Relaxed surfaces of BaCdInBi2 (I-4m2)

Miller indices refer to the conventional cell with roughly a = 4.8 Å, c = 14.3 Å. A slab's termination, or an adsorbate's site, needn't be the most stable one. Unless it was free, the lattice is the bulk crystal's, which may come from another functional.

A (001) slab (4 Ba, 8 Bi, 4 Cd and 4 In atoms), relaxed in r2SCAN+rVV10:
20
Lattice="6.6541 0 0 0 6.6541 0 0 0 30.8708" pbc="T T F"
Ba 0 0 8.937
Bi 3.327 0 9.765
Bi 0 3.327 9.765
Cd 1.751 1.751 11.714
In 4.874 1.78 11.721
In 1.78 4.874 11.721
Cd 4.903 4.903 11.714
Bi 0 0 13.437
Bi 3.327 3.327 13.911
Ba 3.327 0 15.435
Ba 0 3.327 15.435
Bi 0 0 16.96
Bi 3.327 3.327 17.433
In 1.547 1.547 19.15
Cd 5.078 1.576 19.157
Cd 1.576 5.078 19.157
In 5.107 5.107 19.15
Bi 3.327 0 21.106
Bi 0 3.327 21.106
Ba 3.327 3.327 21.934

A (001) slab (2 Ba, 4 Bi, 2 Cd and 2 In atoms), relaxed in r2SCAN+rVV10 with the first 5 atoms held:
10
Lattice="4.7051 0 0 0 4.7051 0 0 0 29.1527" pbc="T T F"
In 2.353 0 11.668
Cd 0 2.353 11.668
Bi 0 0 13.717
Ba 2.353 2.353 15.435
Bi 0 0 17.154
Ba 0 0 8.688
Bi 2.353 2.353 9.386
In 0 2.353 19.137
Cd 2.353 0 19.171
Bi 2.353 2.353 20.952

A (103) slab (5 Ba, 10 Bi, 5 Cd and 5 In atoms), relaxed in r2SCAN+rVV10 with the first 9 atoms held:
25
Lattice="4.7051 0 0 -2.3526 10.3244 0 0 0 31.2535" pbc="T T F"
Bi 0 1.029 12.735
In 2.353 8.25 13.051
Cd 0 6.642 14.768
Bi 0 3.537 15.084
Ba 2.353 0.675 15.627
Bi 2.353 8.137 16.169
In 2.353 5.033 16.485
Cd 0 3.425 18.202
Bi 0 0.321 18.518
Bi 0 6.064 8.084
Cd 2.352 4.39 8.322
Bi 2.354 1.344 8.459
Ba 2.353 8.762 8.969
In 0.001 2.706 9.964
Cd 2.353 0.064 11.25
Bi -0.001 7.047 11.189
Ba 2.354 4.448 12.255
Ba 0 7.863 19.29
Bi 2.354 5.034 19.527
In 2.352 1.847 19.796
Cd 2.354 10.07 21.634
Ba 0.001 3.989 22.023
Bi 2.354 7.103 22.194
Bi 2.354 1.226 22.727
In 0.002 8.483 23.761

A (105) slab (12 Ba, 24 Bi, 12 Cd and 12 In atoms), relaxed in r2SCAN+rVV10 with the first 26 atoms held:
60
Lattice="9.4102 0 0 -2.3526 13.9695 0 0 0 31.0282" pbc="T T F"
Bi 0 3.138 12.798
Bi 4.705 3.138 12.798
Ba 2.353 6.046 12.976
Ba 7.058 6.046 12.976
Bi 0 8.953 13.154
Bi 4.705 8.953 13.154
Cd 0 12.04 13.611
Cd 4.705 12.04 13.611
In 2.353 10.059 14.88
In 7.058 10.059 14.88
Bi 2.353 13.146 15.336
Bi 7.058 13.146 15.336
Ba 2.353 2.084 15.514
Ba 7.058 2.084 15.514
Bi 0 4.992 15.692
Bi 4.705 4.992 15.692
Cd 0 8.078 16.149
Cd 4.705 8.078 16.149
In 2.353 6.097 17.418
In 7.058 6.097 17.418
Bi 2.353 9.184 17.874
Bi 7.058 9.184 17.874
Ba 0 12.091 18.052
Ba 4.705 12.091 18.052
Bi 0 1.03 18.23
Bi 4.705 1.03 18.23
Bi -0.007 9.153 8.448
Bi 2.32 4.327 8.652
Bi 7.085 4.314 8.664
Ba 0.003 1.657 8.858
Cd 2.083 7.308 8.941
Cd 7.318 7.303 8.934
Bi 4.703 8.343 9.773
In 4.703 5.27 10.267
In -0.002 5.499 10.35
Bi 4.73 13.398 10.725
Bi -0.011 13.468 10.736
Ba 2.265 10.617 10.842
Ba 7.146 10.605 10.86
Cd 2.457 2.606 11.068
Cd 6.951 2.572 11.069
In 4.722 0.223 12.445
In -0.005 0.217 12.488
Cd -0.001 4.014 18.599
Cd 4.708 4.008 18.642
In 2.457 1.711 20.034
In 6.954 1.722 20.028
Ba 0.007 7.588 20.079
Ba 4.702 7.571 20.083
Bi 2.351 4.78 20.339
Bi 7.063 4.787 20.345
Bi 2.358 10.221 20.965
Bi 7.055 10.161 20.992
Cd 2.351 13.192 20.995
Cd 7.054 13.123 21.11
Ba 0.002 2.72 22.266
Bi 2.385 0.127 22.558
Bi 7.016 0.148 22.562
In -0.002 10.997 22.845
In 4.712 11.031 22.761

A (114) slab (12 Ba, 24 Bi, 12 Cd and 12 In atoms), relaxed in r2SCAN+rVV10 with the first 22 atoms held:
60
Lattice="10.5891 0 0 -4.1813 12.6342 0 0 0 30.7633" pbc="T T F"
Ba 4.317 4.933 12.888
Ba 2.226 11.25 12.888
Bi 6.585 2.179 14.025
Bi 4.494 8.496 14.025
Cd 9.612 1.429 14.135
In 8.566 4.587 14.135
Cd 7.521 7.746 14.135
In 6.476 10.904 14.135
Bi 1.004 3.837 14.244
Bi -1.087 10.154 14.244
Ba 3.272 1.083 15.382
Ba 1.181 7.4 15.382
Bi 3.449 4.646 16.519
Bi 1.358 10.963 16.519
In 7.521 0.737 16.629
Cd 6.476 3.895 16.629
In 5.43 7.054 16.629
Cd 4.385 10.212 16.629
Bi 8.457 6.303 16.738
Bi 6.366 12.62 16.738
Ba 0.136 3.549 17.876
Ba -1.955 9.866 17.876
Ba 0.9 0.38 8.67
In 4.554 0.115 8.896
In 2.435 6.429 8.887
Bi 0.598 3.879 9.142
Cd 1.631 9.269 9.057
Bi -1.368 10.062 9.143
Cd 3.55 2.971 9.188
Bi 3.233 11.769 9.177
Bi 5.216 5.353 9.304
Ba 7.428 2.644 10.364
Ba 5.456 8.8 10.397
Bi 7.863 6.13 11.634
In -0.803 8.512 11.635
Bi 5.501 12.337 11.628
In 1.153 2.206 11.68
Cd 0.273 5.394 11.664
Cd -1.917 11.613 11.701
Bi 4.091 1.372 11.875
Bi 2.099 7.752 11.854
Bi 2.357 0.79 18.9
Bi 0.339 7.165 18.889
Cd 5.231 0.01 19.111
Bi 7.206 2.386 19.127
In 4.241 3.146 19.12
Cd 3.233 6.312 19.065
Bi 5.329 8.796 19.141
In 2.193 9.569 19.081
Ba 7.477 5.976 20.344
Ba 5.471 12.493 20.433
Bi -0.832 3.398 21.482
Cd 1.896 2.371 21.621
Bi 3.843 4.761 21.604
Cd -0.247 8.68 21.625
Bi -3.067 9.597 21.583
Bi 1.573 11.18 21.636
In 0.802 5.849 21.827
In -1.395 12.168 21.925
Ba 3.5 8.245 22.108

A (116) slab (6 Ba, 12 Bi, 6 Cd and 6 In atoms), relaxed in r2SCAN+rVV10 with the first 10 atoms held:
30
Lattice="6.6541 0 0 0 12.5062 0 0 0 27.09" pbc="T T F"
Bi 0 0.265 11.909
Cd 1.664 2.828 12.543
In 4.991 2.828 12.543
Ba 0 9.081 12.543
Bi 0 5.39 13.176
Bi 3.327 10.116 13.914
In 1.664 0.172 14.547
Cd 4.991 0.172 14.547
Ba 3.327 6.425 14.547
Bi 3.327 2.735 15.181
Bi 6.531 6.356 8.108
In 4.606 8.75 8.361
Cd 1.666 8.742 8.627
Bi 6.518 11.07 9.013
Ba 6.642 2.644 9.123
Bi 3.33 3.093 9.999
In 1.636 5.726 10.479
Cd 4.949 5.753 10.539
Ba 3.25 11.705 10.506
Bi 3.287 8.075 11.334
Bi 6.614 7.431 15.756
Ba 6.577 3.801 16.584
Cd 1.622 9.753 16.551
In 4.963 9.78 16.611
Bi 0.003 12.413 17.091
Ba 3.315 0.356 17.967
Bi 3.191 4.436 18.077
Cd 4.993 6.764 18.463
In 1.279 6.756 18.729
Bi 3.204 9.15 18.983
